Relaxed structures from a DFT study of these cases:
- bis(cyclopentadienyl)ruthenium adsorbed on a full inhibitor layer of 3-hexyne (bound by hexyne → C6H9* + ½ H2; 3.2 per nm²) on bare Ru(0001)
- the reaction RuCp2 → C10H9Ru* + H* (by C-H scission; RuCp2 = bis(cyclopentadienyl)ruthenium) at a full inhibitor layer of 3-hexyne (bound by hexyne → C6H9* + ½ H2; 3.2 per nm²) on bare Ru(0001)
- bis(cyclopentadienyl)ruthenium adsorbed on a full inhibitor layer of 3-hexyne (bound by hexyne → C6H9* + ½ H2; 3.2 per nm²), less one molecule per cell, on bare Ru(0001)
- the reaction RuCp2 → C10H9Ru* + H* (by C-H scission; RuCp2 = bis(cyclopentadienyl)ruthenium) at a full inhibitor layer of 3-hexyne (bound by hexyne → C6H9* + ½ H2; 3.2 per nm²), less one molecule per cell, on bare Ru(0001)

They can include metastable forms and reference structures, such as a clean host or a free molecule. Learned potentials proposed many of the starting structures, and made any amorphous part.

A slab (C34H46Ru101), relaxed in r2SCAN+rVV10 with the first 50 atoms held:
181
Lattice="13.485 0 0 -6.7425 11.6784 0 0 0 30" pbc="T T F"
Ru 0 1.557 6
Ru 2.697 1.557 6
Ru 5.394 1.557 6
Ru 8.091 1.557 6
Ru 10.788 1.557 6
Ru -1.349 3.893 6
Ru 1.348 3.893 6
Ru 4.045 3.893 6
Ru 6.742 3.893 6
Ru 9.439 3.893 6
Ru -2.697 6.229 6
Ru 0 6.229 6
Ru 2.697 6.229 6
Ru 5.394 6.229 6
Ru 8.091 6.229 6
Ru -4.046 8.564 6
Ru -1.349 8.564 6
Ru 1.348 8.564 6
Ru 4.045 8.564 6
Ru 6.742 8.564 6
Ru -5.394 10.9 6
Ru -2.697 10.9 6
Ru 0 10.9 6
Ru 2.697 10.9 6
Ru 5.394 10.9 6
Ru 1.348 0.779 8.126
Ru 4.045 0.779 8.126
Ru 6.742 0.779 8.126
Ru 9.439 0.779 8.126
Ru 12.136 0.779 8.126
Ru 0 3.114 8.126
Ru 2.697 3.114 8.126
Ru 5.394 3.114 8.126
Ru 8.091 3.114 8.126
Ru 10.788 3.114 8.126
Ru -1.349 5.45 8.126
Ru 1.348 5.45 8.126
Ru 4.045 5.45 8.126
Ru 6.742 5.45 8.126
Ru 9.439 5.45 8.126
Ru -2.697 7.786 8.126
Ru 0 7.786 8.126
Ru 2.697 7.786 8.126
Ru 5.394 7.786 8.126
Ru 8.091 7.786 8.126
Ru -4.046 10.121 8.126
Ru -1.349 10.121 8.126
Ru 1.348 10.121 8.126
Ru 4.045 10.121 8.126
Ru 6.742 10.121 8.126
Ru 10.789 1.555 10.231
Ru -1.356 3.89 10.239
Ru 1.341 3.898 10.233
Ru 4.045 3.88 10.22
Ru 6.748 3.899 10.241
Ru 9.437 3.902 10.228
Ru 2.707 6.208 10.235
Ru -4.047 8.562 10.217
Ru 1.353 8.565 10.233
Ru 4.034 8.559 10.237
Ru 6.734 8.57 10.243
Ru -2.706 10.895 10.241
Ru 0 10.913 10.246
Ru 5.39 10.896 10.241
Ru -0.012 1.549 10.252
Ru 2.692 1.558 10.259
Ru 5.393 1.56 10.264
Ru 8.098 1.562 10.257
Ru -2.692 6.237 10.257
Ru -0.001 6.243 10.254
Ru 5.383 6.222 10.251
Ru 8.101 6.237 10.259
Ru -1.335 8.577 10.251
Ru -5.382 10.89 10.256
Ru 2.695 10.914 10.257
Ru 1.358 0.745 12.296
Ru 6.814 0.772 12.303
Ru 8.062 3.145 12.291
Ru 10.738 3.199 12.343
Ru -1.312 5.465 12.294
Ru 1.323 5.451 12.272
Ru 6.758 5.453 12.29
Ru 2.684 7.712 12.341
Ru 5.424 7.77 12.29
Ru 6.721 10.141 12.287
Ru -1.339 10.174 12.282
Ru 12.147 0.728 12.389
Ru 4.042 0.842 12.365
Ru 9.435 0.822 12.373
Ru 0.013 3.14 12.382
Ru 2.62 3.075 12.352
Ru 5.5 3.06 12.375
Ru 4.054 5.463 12.367
Ru 9.448 5.498 12.371
Ru -2.607 7.751 12.361
Ru -0.017 7.791 12.366
Ru 8 7.764 12.353
Ru -4.025 10.141 12.382
Ru 4.075 10.09 12.395
Ru 1.303 10.176 12.374
C 4.077 3.795 13.73
C 12.151 2.258 13.816
C -4.075 8.448 13.752
C 2.649 9.242 13.799
C 10.841 1.727 13.875
C 4.038 2.375 13.914
C -4.046 7.026 13.886
C 1.384 8.61 13.854
C -0.342 2.987 14.54
C 4.108 5.01 14.496
C -3.969 9.664 14.51
C 3.76 9.738 14.541
H 4.863 7.88 14.745
H -1.489 4.798 14.815
H 1.997 5.244 14.846
H 5.082 5.247 14.928
H 7.423 10.023 14.874
H 0.464 2.394 14.974
H -0.159 7.681 15.047
H -2.987 9.802 14.963
H 3.592 10.686 15.038
H -2.115 11.533 14.956
H 9.341 0.799 15.112
C 10.191 1.484 15.227
H 7.269 5.935 15.173
C 0.721 8.32 15.191
H 5.959 0.936 15.342
C 4.02 1.879 15.348
H 9.696 5.387 15.261
C 9.363 6.43 15.277
C 4.646 8.796 15.315
H -0.377 10.172 15.273
C -0.748 4.191 15.352
C 2.947 5.382 15.375
C -5.094 10.203 15.355
H -4.993 11.283 15.493
C 4.925 0.688 15.595
H 2.983 1.616 15.592
H 9.751 2.435 15.55
H 0.106 4.829 15.583
H 5.596 9.268 15.568
H 3.014 6.426 15.679
H 7.541 3.448 15.777
C 7.943 6.499 15.829
H 1.423 7.747 15.806
H 11.774 0.152 15.902
H -3.432 6.985 15.929
H 7.581 7.528 15.859
C 0.314 9.605 15.899
H 4.306 2.703 16.01
H 1.184 10.24 16.084
C 11.166 0.973 16.288
H -1.205 3.891 16.307
H 2.917 4.763 16.284
H 4.168 8.487 16.255
H -5.113 9.738 16.351
H 4.891 0.372 16.641
H 11.852 1.762 16.597
C 7.178 3.15 16.752
H 7.896 6.063 16.828
H -0.171 9.39 16.854
H 8.097 1.128 17.047
H 10.626 0.625 17.172
C 7.467 1.919 17.42
H 5.872 4.868 17.356
H 10.418 5.016 17.499
C 6.284 3.896 17.582
C 10.013 4.688 18.444
C 6.75 1.904 18.656
H 10.93 2.662 18.711
Ru 8.153 3.568 18.659
C 6.02 3.127 18.757
C 10.286 3.442 19.087
H 8.729 6.412 19.073
C 9.117 5.426 19.276
H 6.76 1.107 19.384
H 5.38 3.42 19.576
C 9.557 3.409 20.315
C 8.834 4.636 20.432
H 9.555 2.601 21.029
H 8.192 4.918 21.252

A slab (C34H46Ru101), relaxed in r2SCAN+rVV10 with the first 50 atoms held:
181
Lattice="13.485 0 0 -6.7425 11.6784 0 0 0 30" pbc="T T F"
Ru 0 1.557 6
Ru 2.697 1.557 6
Ru 5.394 1.557 6
Ru 8.091 1.557 6
Ru 10.788 1.557 6
Ru -1.349 3.893 6
Ru 1.348 3.893 6
Ru 4.045 3.893 6
Ru 6.742 3.893 6
Ru 9.439 3.893 6
Ru -2.697 6.229 6
Ru 0 6.229 6
Ru 2.697 6.229 6
Ru 5.394 6.229 6
Ru 8.091 6.229 6
Ru -4.046 8.564 6
Ru -1.349 8.564 6
Ru 1.348 8.564 6
Ru 4.045 8.564 6
Ru 6.742 8.564 6
Ru -5.394 10.9 6
Ru -2.697 10.9 6
Ru 0 10.9 6
Ru 2.697 10.9 6
Ru 5.394 10.9 6
Ru 1.348 0.779 8.126
Ru 4.045 0.779 8.126
Ru 6.742 0.779 8.126
Ru 9.439 0.779 8.126
Ru 12.136 0.779 8.126
Ru 0 3.114 8.126
Ru 2.697 3.114 8.126
Ru 5.394 3.114 8.126
Ru 8.091 3.114 8.126
Ru 10.788 3.114 8.126
Ru -1.349 5.45 8.126
Ru 1.348 5.45 8.126
Ru 4.045 5.45 8.126
Ru 6.742 5.45 8.126
Ru 9.439 5.45 8.126
Ru -2.697 7.786 8.126
Ru 0 7.786 8.126
Ru 2.697 7.786 8.126
Ru 5.394 7.786 8.126
Ru 8.091 7.786 8.126
Ru -4.046 10.121 8.126
Ru -1.349 10.121 8.126
Ru 1.348 10.121 8.126
Ru 4.045 10.121 8.126
Ru 6.742 10.121 8.126
Ru 10.789 1.555 10.23
Ru -1.355 3.89 10.241
Ru 1.343 3.897 10.232
Ru 4.045 3.88 10.223
Ru 6.75 3.899 10.242
Ru 9.437 3.906 10.23
Ru 2.709 6.207 10.238
Ru -4.046 8.561 10.215
Ru 1.353 8.563 10.233
Ru 4.033 8.558 10.241
Ru 6.732 8.569 10.241
Ru -2.705 10.894 10.237
Ru -0.002 10.914 10.246
Ru 5.389 10.895 10.243
Ru -0.011 1.549 10.251
Ru 2.69 1.561 10.255
Ru 5.393 1.56 10.263
Ru 8.1 1.564 10.253
Ru -2.692 6.237 10.258
Ru -0.001 6.243 10.257
Ru 5.382 6.222 10.254
Ru 8.101 6.24 10.262
Ru -1.335 8.576 10.252
Ru -5.383 10.89 10.254
Ru 2.697 10.914 10.254
Ru 1.353 0.747 12.295
Ru 6.807 0.772 12.301
Ru 8.065 3.146 12.292
Ru 10.74 3.193 12.342
Ru 1.326 5.449 12.273
Ru -1.314 5.467 12.297
Ru 6.759 5.451 12.292
Ru 2.678 7.713 12.348
Ru 5.426 7.767 12.293
Ru 6.72 10.139 12.286
Ru -1.338 10.182 12.284
Ru 12.153 0.725 12.384
Ru 4.056 0.831 12.363
Ru 9.433 0.819 12.369
Ru 0.013 3.14 12.387
Ru 2.621 3.071 12.357
Ru 5.502 3.066 12.37
Ru 4.05 5.453 12.381
Ru 9.445 5.505 12.375
Ru -2.603 7.756 12.368
Ru -0.015 7.792 12.366
Ru 8.013 7.769 12.352
Ru -4.032 10.147 12.37
Ru 4.073 10.087 12.399
Ru 1.307 10.181 12.363
C 12.138 2.277 13.812
C 4.088 3.766 13.754
C -4.035 8.479 13.752
C 2.653 9.23 13.8
C 10.851 1.693 13.861
C 4.024 2.346 13.886
C -4.064 7.057 13.897
C 1.364 8.646 13.856
C -0.372 3.018 14.546
C 4.078 4.986 14.513
C -3.981 9.71 14.501
C 3.763 9.717 14.549
H 4.874 7.86 14.721
H -1.515 4.842 14.753
H 1.958 5.103 14.846
H 5.04 5.259 14.95
H -3.005 9.923 14.94
H 7.392 9.946 14.851
H 0.426 2.435 15.006
H 9.356 0.727 15.084
H 7.257 5.822 15.132
H -0.161 7.725 15.08
H 3.601 10.659 15.058
H 3.745 0.658 15.185
C 10.187 1.435 15.201
C 0.684 8.413 15.198
H -0.519 10.214 15.155
C 4.015 1.715 15.265
C -0.804 4.233 15.331
H 9.699 5.463 15.323
C 9.305 6.483 15.296
C 4.642 8.76 15.312
C -5.141 10.184 15.34
H 6.145 1.37 15.375
C 2.892 5.335 15.371
H 9.715 2.374 15.498
H -5.11 11.268 15.478
H 0.042 4.867 15.598
H 2.889 6.399 15.613
H 5.583 9.232 15.597
H 7.419 7.488 15.679
C 7.852 6.49 15.766
C 0.201 9.721 15.818
H 11.797 0.165 15.936
H 3.225 2.2 15.855
H 1.399 7.921 15.867
C 5.359 1.85 15.968
H -3.56 7.09 15.971
H 1.034 10.415 15.963
H 5.636 2.898 16.105
H 4.148 8.42 16.233
C 11.151 0.972 16.292
H 8.173 3.687 16.295
H -1.316 3.948 16.262
H 2.895 4.774 16.316
H -5.143 9.716 16.335
H 11.798 1.789 16.611
H 7.765 6.148 16.8
H -0.276 9.538 16.784
H 5.324 1.378 16.953
H 10.597 0.623 17.166
C 8.456 3.464 17.314
H 5.24 5.368 17.372
H 7.522 1.459 17.659
H 9.671 5.248 17.923
C 8.1 2.285 18.041
C 9.24 4.292 18.178
C 5.472 5.128 18.399
H 4.489 3.137 18.689
Ru 7.249 4.033 19.02
C 5.074 3.946 19.098
H 6.669 6.897 19.072
C 6.231 5.937 19.3
C 8.65 2.393 19.355
C 9.353 3.634 19.441
H 8.552 1.664 20.145
H 9.882 4.006 20.304
C 5.587 4.026 20.429
C 6.302 5.257 20.554
H 5.456 3.287 21.205
H 6.805 5.612 21.441

A slab (C24H36Ru100), relaxed in r2SCAN+rVV10 with the first 50 atoms held:
160
Lattice="13.485 0 0 -6.7425 11.6784 0 0 0 25" pbc="T T F"
Ru 0 1.557 6
Ru 2.697 1.557 6
Ru 5.394 1.557 6
Ru 8.091 1.557 6
Ru 10.788 1.557 6
Ru -1.349 3.893 6
Ru 1.348 3.893 6
Ru 4.045 3.893 6
Ru 6.742 3.893 6
Ru 9.439 3.893 6
Ru -2.697 6.229 6
Ru 0 6.229 6
Ru 2.697 6.229 6
Ru 5.394 6.229 6
Ru 8.091 6.229 6
Ru -4.046 8.564 6
Ru -1.349 8.564 6
Ru 1.348 8.564 6
Ru 4.045 8.564 6
Ru 6.742 8.564 6
Ru -5.394 10.9 6
Ru -2.697 10.9 6
Ru 0 10.9 6
Ru 2.697 10.9 6
Ru 5.394 10.9 6
Ru 1.348 0.779 8.126
Ru 4.045 0.779 8.126
Ru 6.742 0.779 8.126
Ru 9.439 0.779 8.126
Ru 12.136 0.779 8.126
Ru 0 3.114 8.126
Ru 2.697 3.114 8.126
Ru 5.394 3.114 8.126
Ru 8.091 3.114 8.126
Ru 10.788 3.114 8.126
Ru -1.349 5.45 8.126
Ru 1.348 5.45 8.126
Ru 4.045 5.45 8.126
Ru 6.742 5.45 8.126
Ru 9.439 5.45 8.126
Ru -2.697 7.786 8.126
Ru 0 7.786 8.126
Ru 2.697 7.786 8.126
Ru 5.394 7.786 8.126
Ru 8.091 7.786 8.126
Ru -4.046 10.121 8.126
Ru -1.349 10.121 8.126
Ru 1.348 10.121 8.126
Ru 4.045 10.121 8.126
Ru 6.742 10.121 8.126
Ru 10.787 1.555 10.231
Ru -1.354 3.891 10.24
Ru 1.343 3.896 10.237
Ru 4.044 3.88 10.222
Ru 6.751 3.9 10.236
Ru 9.438 3.906 10.232
Ru 2.708 6.207 10.239
Ru -4.046 8.56 10.217
Ru 1.354 8.563 10.233
Ru 4.034 8.559 10.239
Ru 6.734 8.569 10.243
Ru -2.705 10.893 10.234
Ru -0.002 10.915 10.245
Ru 5.391 10.894 10.241
Ru -0.013 1.549 10.253
Ru 2.689 1.559 10.256
Ru 5.391 1.559 10.26
Ru 8.098 1.564 10.252
Ru -2.693 6.238 10.26
Ru -0.002 6.242 10.255
Ru 5.381 6.221 10.252
Ru 8.1 6.242 10.265
Ru -1.334 8.575 10.25
Ru -5.384 10.89 10.255
Ru 2.696 10.915 10.254
Ru 1.352 0.747 12.296
Ru 6.806 0.772 12.299
Ru 8.062 3.147 12.288
Ru 10.741 3.191 12.337
Ru -1.316 5.466 12.295
Ru 1.322 5.45 12.274
Ru 6.755 5.451 12.289
Ru 2.681 7.712 12.348
Ru 5.426 7.765 12.293
Ru 6.72 10.137 12.286
Ru -1.339 10.179 12.283
Ru 12.139 0.731 12.389
Ru 4.057 0.832 12.362
Ru 9.431 0.822 12.369
Ru 0.011 3.139 12.386
Ru 2.619 3.067 12.362
Ru 5.499 3.067 12.361
Ru 4.051 5.453 12.377
Ru 9.443 5.505 12.378
Ru -2.597 7.759 12.372
Ru -0.012 7.792 12.366
Ru 8.013 7.764 12.361
Ru -4.038 10.146 12.368
Ru 4.075 10.091 12.396
Ru 1.304 10.178 12.363
C 12.144 2.241 13.827
C 4.083 3.762 13.75
C -4.018 8.48 13.765
C 2.647 9.254 13.792
C 10.825 1.733 13.876
C 4.055 2.34 13.89
C -4.064 7.064 13.904
C 1.374 8.632 13.858
C -0.358 2.987 14.545
C 4.085 4.983 14.508
C -4.006 9.725 14.493
C 3.754 9.739 14.545
H 4.852 7.877 14.741
H -1.569 4.748 14.791
H 1.964 5.088 14.839
H 7.36 9.897 14.827
H 5.047 5.25 14.949
H -3.04 9.983 14.93
H 0.457 2.412 14.984
H 3.594 10.688 15.042
H 9.307 0.789 15.086
H -0.006 7.575 15.136
H -0.729 9.98 15.074
H 3.758 0.696 15.244
H 6.213 1.174 15.191
C 10.137 1.497 15.212
H 9.463 5.347 15.199
C 0.726 8.385 15.212
C 4.123 1.727 15.277
C -0.791 4.197 15.335
C 9.394 6.436 15.287
C 4.622 8.783 15.322
C -5.185 10.141 15.334
C 2.896 5.346 15.356
H 9.658 2.443 15.492
H 0.038 4.88 15.523
H -5.179 11.221 15.513
H 2.879 6.416 15.566
H 5.564 9.25 15.61
H 8.406 6.645 15.718
H -2.013 6.834 15.723
C 5.543 1.754 15.835
C 0.056 9.64 15.759
H 3.447 2.286 15.936
H 5.928 2.776 15.871
H 1.501 8.046 15.909
H 0.773 10.458 15.856
H 11.715 0.208 15.972
C -2.988 6.961 16.199
H 4.121 8.454 16.243
C 11.083 1.03 16.317
H -1.215 3.917 16.309
H 2.906 4.811 16.316
H -5.187 9.634 16.311
H -3.118 8.024 16.408
H 11.747 1.835 16.632
H -0.393 9.444 16.736
H 5.573 1.329 16.841
H -2.981 6.421 17.148
H 10.519 0.692 17.189

A slab (C34H46Ru101), relaxed in r2SCAN+rVV10 with the first 50 atoms held:
181
Lattice="13.485 0 0 -6.7425 11.6784 0 0 0 30" pbc="T T F"
Ru 0 1.557 6
Ru 2.697 1.557 6
Ru 5.394 1.557 6
Ru 8.091 1.557 6
Ru 10.788 1.557 6
Ru -1.349 3.893 6
Ru 1.348 3.893 6
Ru 4.045 3.893 6
Ru 6.742 3.893 6
Ru 9.439 3.893 6
Ru -2.697 6.229 6
Ru 0 6.229 6
Ru 2.697 6.229 6
Ru 5.394 6.229 6
Ru 8.091 6.229 6
Ru -4.046 8.564 6
Ru -1.349 8.564 6
Ru 1.348 8.564 6
Ru 4.045 8.564 6
Ru 6.742 8.564 6
Ru -5.394 10.9 6
Ru -2.697 10.9 6
Ru 0 10.9 6
Ru 2.697 10.9 6
Ru 5.394 10.9 6
Ru 1.348 0.779 8.126
Ru 4.045 0.779 8.126
Ru 6.742 0.779 8.126
Ru 9.439 0.779 8.126
Ru 12.136 0.779 8.126
Ru 0 3.114 8.126
Ru 2.697 3.114 8.126
Ru 5.394 3.114 8.126
Ru 8.091 3.114 8.126
Ru 10.788 3.114 8.126
Ru -1.349 5.45 8.126
Ru 1.348 5.45 8.126
Ru 4.045 5.45 8.126
Ru 6.742 5.45 8.126
Ru 9.439 5.45 8.126
Ru -2.697 7.786 8.126
Ru 0 7.786 8.126
Ru 2.697 7.786 8.126
Ru 5.394 7.786 8.126
Ru 8.091 7.786 8.126
Ru -4.046 10.121 8.126
Ru -1.349 10.121 8.126
Ru 1.348 10.121 8.126
Ru 4.045 10.121 8.126
Ru 6.742 10.121 8.126
Ru 2.69 1.549 10.242
Ru 10.784 1.548 10.221
Ru -0.01 1.555 10.236
Ru -1.361 3.891 10.248
Ru 1.329 3.902 10.218
Ru 4.055 3.879 10.227
Ru 2.706 6.205 10.22
Ru 8.094 6.232 10.248
Ru -4.05 8.564 10.21
Ru -1.328 8.585 10.229
Ru 1.349 8.567 10.227
Ru 4.031 8.559 10.238
Ru -2.697 10.901 10.229
Ru 5.388 10.886 10.233
Ru 5.393 1.563 10.264
Ru 8.107 1.57 10.261
Ru 6.762 3.888 10.276
Ru 9.438 3.903 10.255
Ru -2.695 6.246 10.275
Ru -0.002 6.249 10.25
Ru 5.388 6.224 10.262
Ru 6.736 8.563 10.252
Ru -5.381 10.891 10.25
Ru 0.004 10.919 10.259
Ru 2.7 10.915 10.264
Ru 12.165 0.713 12.346
Ru 1.342 0.757 12.28
Ru 6.799 0.769 12.299
Ru 2.614 3.069 12.298
Ru -1.304 5.492 12.306
Ru 1.316 5.452 12.265
Ru 4.014 5.455 12.341
Ru 6.743 5.458 12.317
Ru 2.644 7.713 12.322
Ru -2.635 7.803 12.343
Ru 5.412 7.776 12.295
Ru 6.719 10.139 12.279
Ru -1.343 10.184 12.282
Ru 4.039 0.84 12.375
Ru 9.436 0.814 12.379
Ru 0.011 3.14 12.373
Ru 5.448 3.074 12.386
Ru 8.07 3.16 12.428
Ru 10.751 3.158 12.381
Ru 9.468 5.559 12.386
Ru -0.035 7.801 12.36
Ru 7.99 7.762 12.37
Ru 4.073 10.078 12.406
Ru -4.03 10.168 12.35
Ru 1.307 10.183 12.366
H 10.726 4.659 13.377
C 4.001 3.777 13.745
C 10.916 1.58 13.848
C 12.175 2.23 13.792
C -4.198 8.562 13.75
C 2.671 9.14 13.792
C 3.87 2.365 13.93
C -3.921 7.177 13.928
C 1.338 8.661 13.862
C 3.827 5.02 14.445
C -0.341 2.971 14.534
C 7.568 3.493 14.455
H 4.933 7.693 14.537
C 3.803 9.563 14.542
C -4.158 9.799 14.476
H 1.67 4.968 14.6
H 7.194 10.096 14.633
H 7.536 5.731 14.725
H -0.526 5.121 14.899
H 4.71 5.41 14.936
H 9.549 0.434 15.045
H 0.482 2.394 14.952
H -3.234 9.939 15.03
H -0.83 9.952 15.011
H -2.399 11.603 14.955
C 7.235 4.753 15.086
H 3.652 10.448 15.143
C 10.36 1.16 15.182
H 7.09 1.437 15.187
C 2.546 5.294 15.184
H -0.013 7.591 15.167
C 0.688 8.431 15.221
C 4.689 8.539 15.207
C -5.367 10.386 15.157
H -5.331 11.48 15.159
H 2.457 1.667 15.313
C 3.534 1.87 15.331
C 7.007 2.505 15.344
C -3.689 6.691 15.344
C -0.785 4.16 15.366
H 9.656 5.611 15.403
H 2.438 6.358 15.391
H -1.87 4.163 15.489
H 5.626 8.98 15.549
H 9.867 2.038 15.617
H -2.628 6.875 15.563
H 5.294 11.521 15.595
C -0.04 9.674 15.716
C 4.256 0.615 15.793
H 0.641 10.527 15.788
H 1.468 8.152 15.939
H 3.677 2.688 16.044
H 7.903 7.54 15.988
C 11.446 0.606 16.106
H 5.265 0.819 16.14
H 2.498 4.752 16.14
H 4.189 8.09 16.078
C 6.376 4.544 16.212
H -5.469 10.053 16.199
H 12.144 1.389 16.405
C 6.22 3.135 16.365
H -0.315 4.144 16.355
C 8.914 7.392 16.379
H 3.709 0.123 16.602
H -4.175 8.372 16.643
H -0.491 9.497 16.696
Ru 8.226 3.656 16.788
H 5.924 5.31 16.827
H 11.015 0.17 17.01
H 5.637 2.643 17.129
H 11.116 2.907 17.199
H 8.83 6.798 17.286
C 10.223 3.225 17.703
H -3.033 5.439 17.702
C 9.872 4.574 17.98
H 9.198 1.298 18.219
C 9.218 2.376 18.253
C 8.656 4.573 18.721
C 8.249 3.212 18.891
H 8.128 5.439 19.089
H 7.363 2.876 19.409

A slab (C34H46Ru101), relaxed in r2SCAN+rVV10 with the first 50 atoms held:
181
Lattice="13.485 0 0 -6.7425 11.6784 0 0 0 30" pbc="T T F"
Ru 0 1.557 6
Ru 2.697 1.557 6
Ru 5.394 1.557 6
Ru 8.091 1.557 6
Ru 10.788 1.557 6
Ru -1.349 3.893 6
Ru 1.348 3.893 6
Ru 4.045 3.893 6
Ru 6.742 3.893 6
Ru 9.439 3.893 6
Ru -2.697 6.229 6
Ru 0 6.229 6
Ru 2.697 6.229 6
Ru 5.394 6.229 6
Ru 8.091 6.229 6
Ru -4.046 8.564 6
Ru -1.349 8.564 6
Ru 1.348 8.564 6
Ru 4.045 8.564 6
Ru 6.742 8.564 6
Ru -5.394 10.9 6
Ru -2.697 10.9 6
Ru 0 10.9 6
Ru 2.697 10.9 6
Ru 5.394 10.9 6
Ru 1.348 0.779 8.126
Ru 4.045 0.779 8.126
Ru 6.742 0.779 8.126
Ru 9.439 0.779 8.126
Ru 12.136 0.779 8.126
Ru 0 3.114 8.126
Ru 2.697 3.114 8.126
Ru 5.394 3.114 8.126
Ru 8.091 3.114 8.126
Ru 10.788 3.114 8.126
Ru -1.349 5.45 8.126
Ru 1.348 5.45 8.126
Ru 4.045 5.45 8.126
Ru 6.742 5.45 8.126
Ru 9.439 5.45 8.126
Ru -2.697 7.786 8.126
Ru 0 7.786 8.126
Ru 2.697 7.786 8.126
Ru 5.394 7.786 8.126
Ru 8.091 7.786 8.126
Ru -4.046 10.121 8.126
Ru -1.349 10.121 8.126
Ru 1.348 10.121 8.126
Ru 4.045 10.121 8.126
Ru 6.742 10.121 8.126
Ru 2.689 1.545 10.239
Ru 10.785 1.547 10.222
Ru -0.013 1.556 10.239
Ru -1.358 3.894 10.248
Ru 1.326 3.903 10.216
Ru 4.057 3.88 10.227
Ru 2.707 6.208 10.223
Ru -4.05 8.564 10.214
Ru -1.324 8.585 10.236
Ru 1.35 8.566 10.227
Ru 4.035 8.559 10.236
Ru 6.74 8.562 10.248
Ru -2.699 10.897 10.231
Ru 5.394 10.884 10.223
Ru 5.39 1.565 10.268
Ru 8.104 1.57 10.259
Ru 6.76 3.887 10.283
Ru 9.441 3.897 10.253
Ru -2.694 6.241 10.265
Ru 5.39 6.224 10.259
Ru 8.094 6.233 10.254
Ru -0.003 6.251 10.253
Ru -5.383 10.891 10.252
Ru 0.002 10.921 10.254
Ru 2.7 10.92 10.26
Ru 1.341 0.747 12.281
Ru 6.798 0.767 12.298
Ru 2.606 3.062 12.286
Ru -1.302 5.486 12.305
Ru 1.312 5.454 12.267
Ru 4.005 5.451 12.331
Ru 6.734 5.456 12.328
Ru 2.657 7.718 12.324
Ru -2.608 7.801 12.34
Ru 5.418 7.778 12.292
Ru 6.72 10.137 12.279
Ru -1.337 10.188 12.282
Ru 12.152 0.715 12.351
Ru 4.037 0.834 12.371
Ru 9.434 0.825 12.376
Ru 0.008 3.141 12.377
Ru 5.445 3.072 12.405
Ru 8.064 3.169 12.424
Ru 10.755 3.164 12.375
Ru 9.467 5.561 12.382
Ru -0.019 7.81 12.369
Ru 8.004 7.763 12.363
Ru 4.085 10.088 12.391
Ru -4.042 10.164 12.366
Ru 1.31 10.182 12.362
H 10.741 4.658 13.38
C -4.087 8.525 13.732
C 12.227 2.127 13.822
C 3.96 3.731 13.754
C 2.684 9.204 13.765
C 10.895 1.651 13.867
C 3.815 2.322 13.932
C -3.953 7.112 13.904
C 1.374 8.658 13.871
C 7.423 3.612 14.394
C 3.744 4.994 14.411
C -0.277 2.857 14.547
H 1.588 4.961 14.492
C 3.809 9.628 14.529
C -4.103 9.739 14.497
H 4.943 7.763 14.573
H 7.526 5.861 14.657
H 7.248 9.884 14.75
H 0.594 2.292 14.873
H 4.604 5.426 14.901
H 4.638 -0.001 15.045
H 9.46 0.564 15.049
C 7.129 4.908 14.988
H -3.163 9.978 14.985
H 6.778 1.606 15.138
C 2.447 5.265 15.115
H -1.588 6.707 15.099
H -0.811 9.872 15.064
H 3.671 10.538 15.098
C 10.279 1.28 15.195
H 2.408 1.369 15.156
C 4.655 8.599 15.237
C 3.421 1.76 15.295
C 6.754 2.679 15.274
H -0.177 4.893 15.32
H 2.344 6.323 15.348
C -3.715 6.626 15.322
H 0.193 7.596 15.338
C 0.825 8.484 15.28
C -5.318 10.123 15.3
H -1.774 4.17 15.353
H 9.671 5.541 15.376
C -0.712 3.957 15.485
H -5.337 11.194 15.518
H 9.782 2.181 15.578
H 5.567 9.037 15.641
H 12.013 0.065 15.69
C 0.042 9.71 15.73
H 0.661 10.61 15.681
C -2.339 7.046 15.816
C 4.278 0.629 15.86
H -2.257 8.131 15.894
H 3.339 2.579 16.017
H 8.988 7.037 15.972
H 1.668 8.323 15.962
H 2.349 4.694 16.05
C 6.217 4.769 16.081
H 4.104 8.139 16.071
C 11.313 0.741 16.189
C 5.96 3.376 16.245
H -5.356 9.584 16.259
H 5.15 0.987 16.402
H 3.692 0.014 16.546
H -0.533 3.669 16.528
H 11.901 1.551 16.624
H 5.789 5.573 16.664
Ru 7.971 3.783 16.75
H -2.109 6.606 16.79
H -0.326 9.587 16.752
H 10.837 0.194 17.005
H 5.304 2.944 16.984
H 10.916 3.563 17.214
C 9.967 3.632 17.716
H 9.36 1.49 17.975
H 9.691 5.842 17.977
C 9.151 2.536 18.126
C 9.322 4.84 18.121
C 8.005 3.063 18.788
C 8.11 4.489 18.786
H 7.195 2.487 19.209
H 7.395 5.179 19.208
